Relaxed structures from a DFT study of interstitial H in amorphous In-Ga-Zn oxide (In:Ga:Zn = 5:1:6)

They can include metastable forms and reference structures, such as a clean host or a free molecule. Learned potentials proposed many of the starting structures, and made any amorphous part.

A periodic cell (Ga6HIn30O90Zn36, charge +1), relaxed in r2SCAN:
163
Lattice="12.6607 0 0 0 12.6607 0 0 0 12.6607" pbc="T T T"
Zn 2.592 2.15 0.111
Zn 0.42 6.979 0.095
O 7.417 0.553 0.181
O 10.027 3.813 0.166
O 2.229 11.942 0.162
O 5.667 7.066 0.258
O 2.919 4.116 0.424
In 3.804 6.039 0.522
O 11.268 7.937 0.473
Zn 5.932 1.949 0.591
In 2.58 9.812 0.624
O 6.959 3.631 0.651
In 6.255 11.466 0.827
O 6.955 9.501 0.882
In 6.87 5.647 1.229
In 11.627 0.079 1.306
O 3.244 7.869 1.415
O 4.446 10.473 1.524
O 11.874 2.349 1.598
O 8.642 6.926 1.564
Zn 5.151 8.572 1.594
O 11.693 10.511 1.592
Zn 9.648 10.63 1.649
Ga 10.225 3.235 1.925
Zn 8.155 0.791 2.023
O 2.337 1.766 1.994
O 0.606 6.643 2.022
O 4.79 5.158 2.211
Zn 2.389 12.464 2.158
O 5.398 2.351 2.437
Zn 11.647 7.836 2.444
Zn 7.698 8.431 2.412
O 9.86 12.516 2.352
In 3.532 3.463 2.591
O 2.029 10.144 2.58
O 8.813 2.442 2.704
O 6.546 12.464 2.712
O 0.416 12.585 2.78
Zn 12.638 5.067 2.869
O 10.789 4.601 3.036
Zn 7.122 3.309 3.09
O 7.501 5.214 3.243
O 5.948 7.8 3.195
In 2.16 7.898 3.236
O 8.638 9.941 3.175
In 0.537 2.011 3.322
Zn 9.4 5.971 3.267
O 1.499 3.937 3.437
In 0.194 10.537 3.436
Zn 4.074 10.489 3.557
Zn 4.91 6.242 3.812
O 3.514 12.358 3.829
O 0.257 8.454 3.943
In 5.165 1.01 4.035
O 10.463 7.483 3.98
Zn 7.397 11.255 4.041
O 2.986 6.191 4.152
In 10.349 0.105 4.456
O 11.251 2 4.451
O 11.06 10.748 4.545
O 3.588 8.864 4.593
O 3.908 2.751 4.731
O 5.77 10.553 4.77
O 8.37 0.049 4.899
O 6.86 2.598 4.962
Zn 10.338 3.649 5.035
Ga 1.861 5.061 4.951
Zn 5.771 8.631 4.992
In 9.519 9.18 5.017
Zn 7.578 6.086 5.06
O 1.082 1.255 5.189
O 12.656 5.23 5.232
O 7.741 8.008 5.337
Zn 2.314 12.399 5.372
O 9.234 5.162 5.471
In 12.09 7.224 5.542
O 1.241 10.754 5.45
Zn 5.379 3.679 5.624
O 5.687 5.641 5.639
Ga 7.533 1.23 6.003
O 5.79 0.462 6.111
Zn 2.35 2.335 6.164
In 2.472 9.159 6.35
Zn 12.111 1.523 6.418
O 2.215 4.242 6.536
O 1.324 7.443 6.471
In 12.072 10.676 6.478
Zn 5.42 11.229 6.543
O 11.128 8.777 6.569
O 8.665 10.363 6.636
O 11.049 12.51 6.6
O 10.866 3.119 6.955
O 5.524 8.31 7.043
O 3.044 0.724 7.057
Ga 5.304 6.516 7.241
Zn 7.516 8.895 7.223
O 3.599 10.708 7.223
In 0.007 4.316 7.312
Zn 9.438 5.521 7.345
O 8.381 1.156 7.628
Zn 4.835 1.348 7.572
O 5.297 3.312 7.6
O 0.718 2.372 7.711
O 11.317 5.988 7.746
In 9.32 11.879 7.924
Zn 3.45 4.236 8.039
O 8.741 7.505 8.056
O 3.756 6.112 8.154
Zn 1.72 6.853 8.303
O 6.197 10.652 8.268
O 0.533 10.772 8.279
O 8.502 4.21 8.503
In 2.389 12.026 8.496
In 10.759 8.154 8.601
In 9.8 2.489 8.703
Ga 6.68 4.006 8.702
O 6.303 5.852 8.718
O 2.675 8.542 8.673
In 4.535 9.501 8.88
O 1.128 5.115 9.064
O 10.504 10.231 9.141
O 10.713 0.318 9.333
O 4.862 0.652 9.378
Zn 0.22 2.046 9.522
H 2.652 2.488 9.526
O 0.026 7.773 9.453
Ga 11.951 11.602 9.473
O 0.915 0.265 9.75
O 3.27 3.209 9.72
In 7.857 6.848 9.82
In 6.368 12 9.843
O 11.483 3.423 9.926
In 11.898 5.684 9.933
Zn 4.516 6.634 9.946
O 8.361 11.746 9.93
O 5.634 8.181 10.133
In 1.296 9.338 10.074
O 3.058 10.835 10.136
O 10.192 6.778 10.324
O 6.374 3.387 10.379
Zn 4.895 2.241 10.55
O 9.003 2.092 10.622
Zn 9.207 10.095 10.703
O 12.57 10.772 11.036
In 1.974 4.502 11.074
O 3.207 6.156 11.183
O 8.303 8.488 11.154
In 9.497 0.257 11.351
O 1.14 2.537 11.451
O 5.524 11.145 11.533
Zn 3.808 12.11 11.539
In 8.16 3.648 11.638
O 7.973 5.74 11.626
Zn 0.796 12.518 11.639
O 0.105 5.274 11.846
Zn 6.434 8.672 11.843
O 11.599 0.76 12.026
In 11.821 3.046 12.074
O 1.221 8.718 12.148
O 4.31 1.344 12.177
In 9.523 7.095 12.324
O 9.762 11.044 12.353
Zn 11.887 9.712 12.496

A periodic cell (Ga6HIn30O90Zn36, charge +1), relaxed in HSE06:
163
Lattice="12.6607 0 0 0 12.6607 0 0 0 12.6607" pbc="T T T"
Zn 0.438 7.058 0.032
O 7.393 0.533 0.216
Zn 2.579 2.177 0.159
O 10.035 3.703 0.175
O 2.232 11.937 0.155
O 5.695 7.002 0.284
O 11.262 7.996 0.413
O 2.863 4.133 0.512
Zn 5.916 1.932 0.631
In 3.817 6.016 0.554
In 2.605 9.804 0.613
O 6.956 3.615 0.661
O 6.945 9.477 0.843
In 6.247 11.442 0.83
In 11.633 0.108 1.348
In 6.889 5.61 1.256
O 3.27 7.849 1.431
O 4.453 10.448 1.533
O 11.902 2.329 1.619
O 8.651 6.922 1.553
Zn 5.165 8.546 1.594
O 11.678 10.552 1.591
Zn 9.648 10.654 1.679
Ga 10.246 3.201 1.945
Zn 8.135 0.793 2.031
O 2.357 1.758 2.041
O 0.596 6.67 1.961
O 4.795 5.141 2.247
Zn 2.389 12.444 2.158
Zn 11.66 7.854 2.385
Zn 7.693 8.424 2.393
O 9.854 12.529 2.355
O 5.416 2.351 2.487
O 2.018 10.153 2.547
In 3.538 3.461 2.629
O 8.826 2.432 2.724
Zn 0.031 5.04 2.719
O 6.521 12.453 2.722
O 0.423 12.586 2.793
O 10.839 4.599 2.991
Zn 7.146 3.299 3.151
O 7.541 5.207 3.237
O 5.949 7.797 3.216
In 2.171 7.911 3.219
O 8.619 9.941 3.175
In 0.558 1.997 3.346
Zn 9.443 5.959 3.264
In 0.197 10.544 3.42
O 1.478 3.933 3.454
Zn 4.087 10.481 3.562
Zn 4.871 6.259 3.83
O 3.51 12.344 3.843
O 10.486 7.507 3.936
O 0.272 8.467 3.887
In 5.136 0.997 4.041
Zn 7.385 11.265 4.049
O 2.939 6.189 4.136
In 10.331 0.103 4.464
O 11.255 1.981 4.46
O 11.055 10.755 4.524
O 3.57 8.861 4.589
O 3.92 2.752 4.744
O 5.769 10.554 4.79
O 8.364 0.057 4.916
O 6.917 2.673 5.04
Zn 10.375 3.654 5.026
Ga 1.821 5.072 4.96
Zn 7.573 6.07 5.045
Zn 5.81 8.64 5.006
In 9.53 9.177 4.994
O 1.082 1.247 5.205
O 12.633 5.235 5.288
O 7.786 7.993 5.317
O 9.267 5.174 5.428
O 1.215 10.749 5.433
Zn 2.313 12.389 5.388
In 12.118 7.249 5.458
Zn 5.379 3.691 5.659
O 5.686 5.668 5.662
Ga 7.531 1.248 6.012
O 5.779 0.503 6.097
Zn 2.343 2.341 6.167
In 2.458 9.169 6.334
Zn 12.091 1.523 6.422
O 1.313 7.457 6.434
O 2.215 4.245 6.531
O 11.15 8.76 6.53
In 12.056 10.674 6.451
Zn 5.404 11.255 6.547
O 8.683 10.338 6.644
O 11.034 12.496 6.593
O 10.837 3.132 6.975
O 3.037 0.748 7.085
O 5.59 8.33 7.052
Zn 7.578 8.824 7.206
O 3.554 10.744 7.176
In 0.004 4.322 7.322
Zn 9.493 5.488 7.293
Ga 5.327 6.55 7.273
O 8.396 1.155 7.629
Zn 4.833 1.373 7.59
O 5.282 3.358 7.633
O 0.687 2.385 7.704
O 11.327 5.948 7.813
In 9.308 11.872 7.912
O 8.813 7.457 8.033
Zn 3.398 4.294 8.078
O 3.77 6.155 8.159
O 0.505 10.783 8.243
Zn 1.695 6.884 8.279
O 6.127 10.737 8.291
O 8.489 4.274 8.543
In 2.335 12.034 8.467
In 10.81 8.134 8.563
O 2.644 8.598 8.605
In 9.765 2.517 8.71
Ga 6.65 4.05 8.733
O 6.317 5.909 8.774
In 4.481 9.584 8.886
O 1.148 5.116 9.062
O 10.492 10.183 9.129
O 10.702 0.263 9.332
O 4.914 0.727 9.399
O 0.05 7.77 9.434
Zn 0.211 2.04 9.515
H 2.668 2.496 9.543
Ga 11.936 11.554 9.454
O 0.883 0.258 9.743
O 3.254 3.234 9.745
In 8.072 6.643 9.781
O 11.471 3.401 9.94
In 11.924 5.672 9.939
O 8.346 11.721 9.918
In 6.361 12.039 9.869
Zn 4.486 6.682 9.964
In 1.315 9.334 10.07
O 3.028 10.898 10.098
O 5.386 8.317 10.232
O 10.244 6.785 10.343
O 6.403 3.401 10.398
O 9.003 2.043 10.617
Zn 4.89 2.293 10.573
Zn 9.118 10.029 10.63
O 12.569 10.731 11.013
In 1.957 4.499 11.114
O 8.262 8.39 11.076
O 3.259 6.062 11.22
In 9.561 0.198 11.284
O 1.126 2.545 11.476
Zn 3.788 12.169 11.532
O 8.075 5.664 11.633
O 5.496 11.25 11.553
Zn 0.793 12.464 11.62
In 8.167 3.575 11.675
O 0.107 5.299 11.842
Zn 6.428 8.571 11.818
O 11.592 0.715 12.053
In 11.811 2.999 12.064
O 1.391 8.678 12.069
O 4.291 1.405 12.197
In 9.518 7.11 12.326
O 9.775 10.954 12.299
Zn 11.629 9.837 12.436

A periodic cell (Ga6HIn30O90Zn36, charge -1), relaxed in r2SCAN:
163
Lattice="12.6607 0 0 0 12.6607 0 0 0 12.6607" pbc="T T T"
O 7.717 0.285 0.144
Zn 0.459 7.112 0.06
O 10.091 3.837 0.163
Zn 2.421 2.27 0.255
O 5.685 7.028 0.271
O 2.137 11.972 0.259
O 11.261 7.98 0.49
O 2.774 4.215 0.617
In 3.801 6.048 0.558
In 2.57 9.869 0.619
Zn 5.559 2.392 0.691
O 6.945 3.674 0.677
O 6.88 9.506 0.844
In 6.231 11.502 0.818
In 6.857 5.665 1.339
In 11.712 0.103 1.367
O 3.264 7.882 1.403
O 8.635 6.938 1.568
Zn 5.135 8.594 1.604
O 4.428 10.496 1.567
O 11.742 10.522 1.621
O 11.933 2.277 1.653
Zn 9.7 10.642 1.657
Ga 10.332 3.218 1.901
Zn 8.204 0.814 1.952
O 0.629 6.668 1.975
O 2.364 1.825 2.139
O 4.822 5.192 2.249
Zn 2.377 12.514 2.188
Zn 11.66 7.828 2.447
Zn 7.705 8.471 2.361
O 9.903 12.508 2.375
O 5.382 2.5 2.601
O 8.85 2.463 2.615
Zn 0.106 4.986 2.636
O 2.021 10.011 2.618
O 6.525 12.553 2.668
In 3.429 3.617 2.813
O 0.456 12.551 2.885
O 10.893 4.636 2.964
Zn 7.215 3.287 3.212
Zn 9.454 5.94 3.236
In 2.13 7.814 3.197
O 5.981 7.776 3.167
O 8.621 9.971 3.156
O 7.587 5.199 3.286
In 0.526 1.996 3.445
In 0.2 10.474 3.468
O 1.405 3.949 3.61
Zn 4.024 10.429 3.561
Zn 4.866 6.292 3.864
O 3.475 12.306 3.857
In 5.086 1.002 4.02
O 10.432 7.492 3.963
O 0.239 8.367 3.999
Zn 7.373 11.315 3.988
O 2.933 6.013 4.061
In 10.366 0.126 4.478
O 11.264 2.008 4.475
O 3.621 8.727 4.558
O 11.066 10.747 4.575
O 5.775 10.527 4.722
O 3.886 2.709 4.835
O 8.373 0.061 4.891
Zn 5.843 8.613 4.972
In 9.521 9.204 4.999
O 6.942 2.692 5.074
Zn 10.655 3.793 5.08
Zn 7.654 6.062 5.091
Ga 1.7 5.254 5.201
O 1.058 1.178 5.308
O 7.766 7.997 5.337
O 12.452 5.031 5.437
O 9.36 5.211 5.488
O 1.237 10.654 5.474
Zn 2.318 12.329 5.455
O 5.722 5.619 5.626
In 11.943 7.07 5.575
Zn 5.367 3.659 5.673
O 5.793 0.45 6.038
Ga 7.538 1.239 6.007
O 1.381 7.064 6.225
In 2.444 9.024 6.249
Zn 2.321 2.312 6.25
In 12.079 10.686 6.531
Zn 5.425 11.216 6.507
Zn 12.15 1.431 6.575
O 2.171 4.205 6.628
O 11.17 8.765 6.556
O 8.637 10.339 6.622
O 11.008 12.483 6.633
O 10.902 3.006 7.002
O 5.536 8.217 7.024
O 3.078 0.661 7.069
O 3.625 10.641 7.101
Zn 7.495 8.881 7.236
Ga 5.332 6.42 7.255
Zn 9.453 5.413 7.393
Zn 4.855 1.346 7.529
O 5.28 3.305 7.638
In 12.601 4.158 7.599
O 8.31 1.128 7.66
O 11.269 6.035 7.772
O 0.779 2.233 7.892
In 9.215 11.842 7.938
O 8.693 7.506 8.064
Zn 3.363 4.188 8.181
O 3.781 6.076 8.166
Zn 1.727 6.759 8.197
O 6.163 10.566 8.238
O 2.537 8.504 8.325
O 0.557 10.991 8.32
O 8.495 4.108 8.493
In 2.594 11.899 8.547
In 10.723 8.151 8.564
In 9.833 2.403 8.747
Ga 6.684 3.9 8.75
O 6.31 5.765 8.764
In 4.496 9.309 8.753
O 1.115 5.161 9.096
O 10.499 10.231 9.105
O 10.444 0.267 9.328
O 5.015 0.707 9.316
O 0.023 7.821 9.364
Ga 11.854 11.694 9.499
Zn 1.518 1.996 9.622
H 0.089 0.439 9.836
O 3.138 3.261 9.83
O 11.383 3.681 9.774
In 7.865 6.821 9.83
In 6.266 11.883 9.857
In 11.895 5.792 9.989
Zn 4.617 6.465 9.973
In 1.297 9.328 10.009
O 8.256 11.613 9.984
O 5.639 8.108 10.102
O 3.143 10.434 10.053
O 2.354 0.365 10.298
O 10.189 6.9 10.338
O 6.415 3.246 10.42
Zn 4.712 2.276 10.479
Zn 9.196 9.997 10.658
O 9.29 2.133 10.812
O 12.597 10.775 10.983
In 1.941 4.535 11.132
O 3.282 6.122 11.211
O 8.247 8.446 11.181
In 9.376 0.124 11.433
O 1.009 2.574 11.545
Zn 0.796 12.548 11.477
O 8.023 5.706 11.61
O 5.324 11.379 11.615
Zn 3.672 12.365 11.577
In 11.545 2.81 11.705
In 8.17 3.622 11.681
O 0.166 5.453 11.831
Zn 6.399 8.566 11.846
O 11.488 0.645 12.057
O 1.282 8.76 12.099
O 4.229 1.601 12.285
In 9.531 7.098 12.342
O 9.876 10.811 12.323
Zn 11.761 9.812 12.454

A periodic cell (Ga6HIn30O90Zn36, charge -1), relaxed in HSE06:
163
Lattice="12.6607 0 0 0 12.6607 0 0 0 12.6607" pbc="T T T"
Zn 0.465 7.141 0.033
O 10.111 3.761 0.148
O 7.741 0.217 0.184
O 2.153 11.963 0.247
Zn 2.406 2.309 0.291
O 5.698 6.966 0.295
O 11.257 7.986 0.467
In 3.803 6.016 0.59
In 2.587 9.86 0.605
Zn 5.559 2.421 0.742
O 6.953 3.691 0.666
O 2.704 4.239 0.713
O 6.854 9.469 0.826
In 6.231 11.461 0.816
In 11.706 0.1 1.388
In 6.853 5.639 1.393
O 3.272 7.857 1.404
O 8.636 6.914 1.559
Zn 5.137 8.56 1.605
O 4.424 10.467 1.561
O 11.723 10.533 1.616
O 11.947 2.247 1.708
Zn 9.689 10.656 1.664
Ga 10.344 3.194 1.885
O 0.621 6.671 1.948
Zn 8.189 0.796 1.989
O 2.392 1.807 2.168
Zn 2.371 12.487 2.186
O 4.819 5.167 2.282
Zn 7.704 8.458 2.344
Zn 11.658 7.815 2.423
O 9.909 12.509 2.396
Zn 0.167 4.949 2.549
O 8.861 2.46 2.613
O 1.992 10.004 2.579
O 5.429 2.497 2.654
O 6.49 12.525 2.659
In 3.426 3.611 2.846
O 10.93 4.621 2.925
O 0.46 12.533 2.88
Zn 9.473 5.923 3.241
In 2.121 7.815 3.173
O 5.982 7.772 3.188
O 8.607 9.962 3.159
Zn 7.268 3.286 3.307
O 7.598 5.207 3.312
In 0.554 1.961 3.459
In 0.19 10.467 3.457
O 1.396 3.926 3.626
Zn 4.033 10.412 3.553
Zn 4.848 6.298 3.884
O 10.434 7.503 3.95
O 3.472 12.284 3.866
In 5.056 0.98 4.005
O 2.905 6.016 4.05
O 0.239 8.365 3.967
Zn 7.368 11.32 4
In 10.348 0.108 4.494
O 11.307 1.968 4.549
O 3.587 8.723 4.534
O 11.062 10.745 4.571
O 5.769 10.528 4.731
O 8.349 0.136 4.822
O 3.909 2.721 4.84
Zn 10.738 3.811 4.959
Zn 5.891 8.621 4.984
In 9.509 9.202 5.006
Zn 7.676 6.067 5.131
O 7.032 2.794 5.187
Ga 1.689 5.262 5.2
O 1.093 1.159 5.308
O 12.446 5.052 5.439
O 9.399 5.193 5.417
O 7.787 8.001 5.381
In 11.949 7.095 5.527
O 1.21 10.636 5.465
Zn 2.333 12.298 5.484
O 5.721 5.652 5.646
Zn 5.388 3.674 5.697
O 5.787 0.498 6.015
Ga 7.545 1.259 6.012
Zn 2.338 2.311 6.228
O 1.363 7.067 6.204
In 2.436 9.026 6.221
Zn 12.132 1.449 6.54
O 11.176 8.765 6.534
In 12.066 10.692 6.521
Zn 5.384 11.257 6.49
O 2.155 4.203 6.625
O 8.617 10.426 6.554
O 11.004 12.488 6.623
O 10.839 3.116 7.039
O 5.513 8.259 7.017
O 3.082 0.687 7.104
O 3.574 10.683 7.052
Zn 9.663 4.974 7.288
Ga 5.352 6.465 7.275
Zn 7.46 9.007 7.28
O 8.338 1.101 7.646
Zn 4.862 1.366 7.553
In 12.635 4.164 7.575
O 5.268 3.34 7.66
O 11.249 6 7.799
O 0.718 2.231 7.883
In 9.223 11.833 7.944
Zn 3.359 4.227 8.189
O 3.806 6.099 8.184
Zn 1.679 6.79 8.186
O 8.679 7.816 8.194
O 6.114 10.61 8.229
O 2.525 8.523 8.277
O 0.531 11.022 8.301
O 8.492 4.058 8.527
In 10.738 8.147 8.538
In 2.546 11.905 8.534
O 6.375 5.819 8.746
In 4.458 9.339 8.729
In 9.826 2.34 8.788
Ga 6.672 3.942 8.761
O 1.105 5.162 9.082
O 10.505 10.24 9.089
O 10.44 0.257 9.335
O 5.096 0.777 9.341
O 0.038 7.822 9.317
Ga 11.839 11.672 9.507
Zn 1.509 2.006 9.61
O 3.105 3.269 9.82
O 11.353 3.646 9.804
In 8.025 6.746 9.777
H 0.069 0.424 9.879
In 6.25 11.888 9.867
In 11.879 5.758 9.97
Zn 4.61 6.501 9.991
In 1.297 9.321 9.995
O 3.105 10.453 9.995
O 8.236 11.597 9.975
O 5.492 8.186 10.138
O 2.359 0.381 10.276
O 10.236 6.922 10.342
O 6.393 3.328 10.438
Zn 4.71 2.334 10.488
Zn 9.145 9.956 10.616
O 9.227 2.078 10.821
O 12.595 10.74 10.979
In 1.921 4.534 11.128
O 3.337 6.014 11.249
O 8.234 8.391 11.177
In 9.352 0.083 11.448
Zn 0.817 12.503 11.462
O 0.999 2.588 11.56
O 8.115 5.671 11.556
O 5.307 11.454 11.627
Zn 3.675 12.46 11.596
In 11.539 2.748 11.686
In 8.169 3.607 11.677
O 0.179 5.487 11.793
Zn 6.395 8.479 11.828
O 1.38 8.732 12.049
O 11.457 0.62 12.086
O 4.22 1.679 12.303
In 9.525 7.103 12.339
O 9.84 10.773 12.301
Zn 11.688 9.834 12.442

A periodic cell (Ga6HIn30O90Zn36, charge -1), relaxed in r2SCAN:
163
Lattice="12.6607 0 0 0 12.6607 0 0 0 12.6607" pbc="T T T"
O 7.683 0.287 0.141
O 10.107 3.813 0.146
Zn 0.429 7.083 0.148
Zn 2.477 2.23 0.247
O 5.653 7.052 0.322
O 2.15 11.982 0.274
O 11.227 7.983 0.527
O 2.855 4.198 0.612
In 3.774 6.097 0.589
Zn 5.607 2.303 0.666
O 6.984 3.612 0.713
In 2.55 9.898 0.674
In 6.168 11.514 0.833
O 6.832 9.525 0.868
In 6.851 5.646 1.297
In 11.721 0.107 1.393
O 3.232 7.931 1.448
O 8.592 6.962 1.598
O 4.4 10.538 1.643
O 11.732 10.56 1.619
O 11.895 2.257 1.675
Zn 5.108 8.624 1.666
Zn 9.684 10.65 1.668
Ga 10.293 3.201 1.881
Zn 8.171 0.801 1.959
O 2.366 1.808 2.135
O 0.608 6.699 2.05
Zn 2.395 12.507 2.226
O 4.816 5.228 2.262
Zn 7.658 8.487 2.387
O 9.89 12.524 2.369
O 5.345 2.485 2.547
Zn 11.616 7.836 2.495
O 8.848 2.428 2.648
O 2.003 10.091 2.668
O 6.504 12.558 2.687
In 3.439 3.632 2.752
O 10.778 4.631 2.924
Zn 0.008 5.096 2.883
O 0.452 12.575 2.948
Zn 7.19 3.301 3.129
Zn 9.396 5.975 3.24
O 5.945 7.825 3.236
O 8.585 9.998 3.158
O 7.53 5.212 3.294
In 2.104 7.863 3.252
In 0.541 2.038 3.413
In 0.153 10.492 3.482
O 1.452 3.95 3.592
Zn 4.015 10.486 3.638
Zn 4.869 6.293 3.887
O 10.351 7.548 3.976
O 0.192 8.423 4.024
Zn 7.339 11.318 4.009
O 3.478 12.377 3.961
In 5.136 1.066 4.064
O 2.925 6.081 4.124
In 10.316 0.181 4.474
O 11.313 2.028 4.562
O 3.579 8.79 4.608
O 11.011 10.794 4.568
O 3.961 2.862 4.788
O 5.754 10.556 4.79
O 8.333 0.064 4.922
O 6.844 2.516 4.937
Zn 10.7 3.872 4.974
O 12.383 5.284 4.958
Zn 5.788 8.63 5.048
In 9.451 9.25 5.026
Zn 7.67 6.137 5.116
Ga 1.615 5.326 5.175
O 1.132 1.318 5.325
O 7.72 8.058 5.412
Zn 2.173 12.34 5.416
O 9.309 5.182 5.473
O 1.184 10.642 5.513
In 11.892 7.162 5.622
Zn 5.491 3.706 5.672
O 5.762 5.654 5.65
Zn 2.451 2.522 5.994
Ga 7.506 1.221 6.063
O 5.733 0.457 6.191
O 1.344 7.115 6.257
In 2.414 9.013 6.314
Zn 12.17 1.484 6.543
In 12.006 10.731 6.51
O 11.085 8.832 6.586
O 8.596 10.437 6.631
Zn 5.409 11.21 6.583
O 10.977 12.551 6.615
O 1.806 4.288 6.663
O 10.866 3.235 7.016
H 2.358 0.128 7.054
O 5.464 8.194 7.079
O 3.638 10.563 7.197
Zn 9.693 5.087 7.336
Ga 5.391 6.392 7.312
Zn 7.433 9.008 7.335
O 5.649 3.315 7.587
O 8.391 1.194 7.676
Zn 4.94 1.429 7.683
O 3.184 2.14 7.71
O 11.33 6.1 7.706
In 12.649 4.037 7.867
In 9.229 11.894 7.958
O 3.824 5.888 8.146
Zn 1.899 6.573 8.101
O 0.367 2.017 8.214
Zn 3.541 3.988 8.169
O 8.582 7.708 8.192
O 6.172 10.531 8.303
O 2.503 8.396 8.416
O 0.406 10.893 8.359
In 2.407 11.782 8.524
In 10.621 8.1 8.56
O 8.647 4.166 8.681
In 9.966 2.392 8.808
Ga 6.844 3.92 8.814
In 4.465 9.282 8.814
O 6.325 5.759 8.858
O 1.119 5.218 9.223
O 10.34 10.146 9.163
O 10.629 0.197 9.389
O 4.952 0.648 9.433
Zn 1.915 2.03 9.355
Ga 11.703 11.379 9.55
O 12.471 7.924 9.592
O 11.392 3.768 9.833
In 7.899 6.77 9.879
In 6.267 11.858 9.921
O 3.282 3.394 10.049
Zn 4.563 6.406 10.012
O 8.274 11.691 9.99
In 11.918 5.882 10.075
In 1.305 9.221 10.096
O 3.063 10.433 10.076
O 2.124 0.309 10.235
O 5.531 8.087 10.165
O 6.516 3.189 10.447
O 10.091 6.789 10.365
Zn 4.798 2.291 10.564
Zn 9.06 9.992 10.713
O 9.353 2.092 10.819
O 12.633 10.85 11.028
In 1.946 4.54 11.215
O 8.191 8.42 11.25
O 3.187 6.241 11.261
In 9.414 0.125 11.478
Zn 3.6 12.312 11.458
O 1.062 2.543 11.583
O 5.268 11.297 11.626
Zn 0.763 12.64 11.579
In 8.226 3.598 11.703
O 7.963 5.685 11.723
In 11.661 2.871 11.754
O 0.136 5.418 11.92
Zn 6.331 8.563 11.874
O 11.576 0.66 12.056
O 1.19 8.791 12.202
O 4.253 1.49 12.292
O 9.872 10.82 12.324
In 9.502 7.098 12.385
Zn 11.8 9.79 12.481

A periodic cell (Ga6HIn30O90Zn36, charge -1), relaxed in HSE06:
163
Lattice="12.6607 0 0 0 12.6607 0 0 0 12.6607" pbc="T T T"
O 7.737 0.216 0.144
O 10.12 3.708 0.139
Zn 0.435 7.102 0.15
Zn 2.453 2.252 0.277
O 5.664 6.999 0.327
O 2.157 11.976 0.276
O 11.218 7.989 0.518
In 3.777 6.082 0.611
Zn 5.561 2.358 0.697
O 6.972 3.631 0.706
O 2.846 4.204 0.653
In 2.562 9.9 0.68
O 6.819 9.495 0.837
In 6.181 11.487 0.823
In 6.848 5.635 1.336
In 11.722 0.113 1.41
O 3.236 7.919 1.45
O 8.589 6.948 1.588
O 4.408 10.518 1.638
O 11.735 10.576 1.616
O 11.908 2.229 1.728
Zn 5.112 8.604 1.658
Zn 9.691 10.667 1.663
Ga 10.31 3.17 1.888
Zn 8.177 0.783 1.95
O 0.6 6.705 2.051
O 2.37 1.807 2.163
Zn 2.393 12.506 2.234
O 4.806 5.218 2.288
Zn 7.657 8.483 2.373
O 9.905 12.525 2.389
Zn 11.616 7.838 2.484
O 8.843 2.42 2.627
O 5.35 2.491 2.578
O 1.998 10.094 2.657
O 6.492 12.553 2.667
In 3.43 3.631 2.778
O 10.785 4.616 2.905
Zn 0.019 5.086 2.869
O 0.457 12.568 2.952
O 8.583 9.995 3.149
Zn 7.211 3.295 3.16
Zn 9.412 5.962 3.247
O 5.945 7.822 3.241
In 2.1 7.873 3.242
O 7.538 5.211 3.301
In 0.548 2.023 3.438
In 0.154 10.499 3.474
O 1.445 3.937 3.61
Zn 4.027 10.485 3.636
Zn 4.841 6.304 3.9
O 10.353 7.559 3.969
O 0.195 8.439 4
Zn 7.335 11.325 3.991
O 3.491 12.377 3.973
In 5.129 1.072 4.072
O 2.895 6.096 4.119
In 10.313 0.175 4.489
O 11.313 2.011 4.59
O 3.564 8.791 4.601
O 11.014 10.796 4.563
O 3.966 2.871 4.796
O 5.761 10.559 4.792
O 8.335 0.061 4.924
O 12.374 5.309 4.939
O 6.852 2.525 4.96
Zn 10.708 3.873 4.972
Zn 5.815 8.641 5.049
In 9.454 9.258 5.018
Zn 7.657 6.139 5.118
Ga 1.597 5.341 5.175
O 1.142 1.311 5.334
O 7.742 8.064 5.407
Zn 2.176 12.328 5.427
O 9.305 5.18 5.452
O 1.172 10.638 5.511
In 11.906 7.187 5.587
Zn 5.495 3.713 5.689
O 5.753 5.671 5.668
Zn 2.441 2.547 5.993
Ga 7.507 1.216 6.062
O 5.731 0.473 6.188
O 1.333 7.132 6.242
In 2.409 9.02 6.3
In 12 10.725 6.497
Zn 12.169 1.47 6.555
O 11.096 8.828 6.569
Zn 5.402 11.221 6.58
O 10.976 12.535 6.617
O 1.777 4.305 6.659
O 8.621 10.426 6.653
O 10.846 3.251 7.035
H 2.312 0.155 7.101
O 5.492 8.209 7.082
O 3.615 10.585 7.171
Zn 9.706 5.114 7.309
Ga 5.39 6.414 7.331
Zn 7.469 8.976 7.34
O 5.652 3.345 7.604
O 8.408 1.195 7.665
Zn 4.949 1.454 7.693
O 3.194 2.163 7.697
O 11.352 6.094 7.706
In 12.634 4.043 7.871
In 9.23 11.897 7.966
Zn 1.879 6.588 8.094
O 0.368 2.041 8.204
Zn 3.52 4.011 8.185
O 3.824 5.907 8.151
O 8.637 7.656 8.17
O 6.148 10.553 8.306
O 0.377 10.884 8.343
O 2.504 8.411 8.384
In 10.667 8.091 8.542
In 2.359 11.763 8.523
O 8.625 4.239 8.684
In 9.916 2.438 8.8
Ga 6.821 3.966 8.837
In 4.445 9.313 8.786
O 6.327 5.807 8.883
O 1.121 5.205 9.217
O 10.334 10.102 9.171
Zn 1.931 2.02 9.326
O 10.622 0.156 9.403
O 4.998 0.689 9.442
Ga 11.684 11.334 9.547
O 12.523 7.907 9.551
O 11.371 3.769 9.836
In 8.036 6.654 9.839
In 6.254 11.859 9.92
Zn 4.538 6.444 10.023
O 3.035 10.441 10.042
O 8.257 11.669 9.978
O 3.261 3.394 10.051
In 11.946 5.88 10.076
In 1.321 9.207 10.102
O 2.113 0.313 10.228
O 5.394 8.154 10.198
O 10.158 6.823 10.378
O 6.517 3.23 10.462
Zn 4.802 2.318 10.568
Zn 9.031 9.963 10.701
O 9.311 2.065 10.78
O 12.633 10.824 11.015
In 1.942 4.533 11.227
O 8.176 8.359 11.192
O 3.194 6.199 11.295
In 9.422 0.097 11.447
Zn 3.597 12.376 11.471
O 1.045 2.569 11.613
O 5.259 11.37 11.634
Zn 0.763 12.597 11.573
In 11.655 2.831 11.715
In 8.23 3.568 11.724
O 8.053 5.647 11.696
Zn 6.335 8.49 11.845
O 0.157 5.446 11.909
O 11.576 0.644 12.072
O 1.228 8.796 12.197
O 4.234 1.544 12.299
O 9.871 10.79 12.301
In 9.494 7.115 12.382
Zn 11.776 9.801 12.478
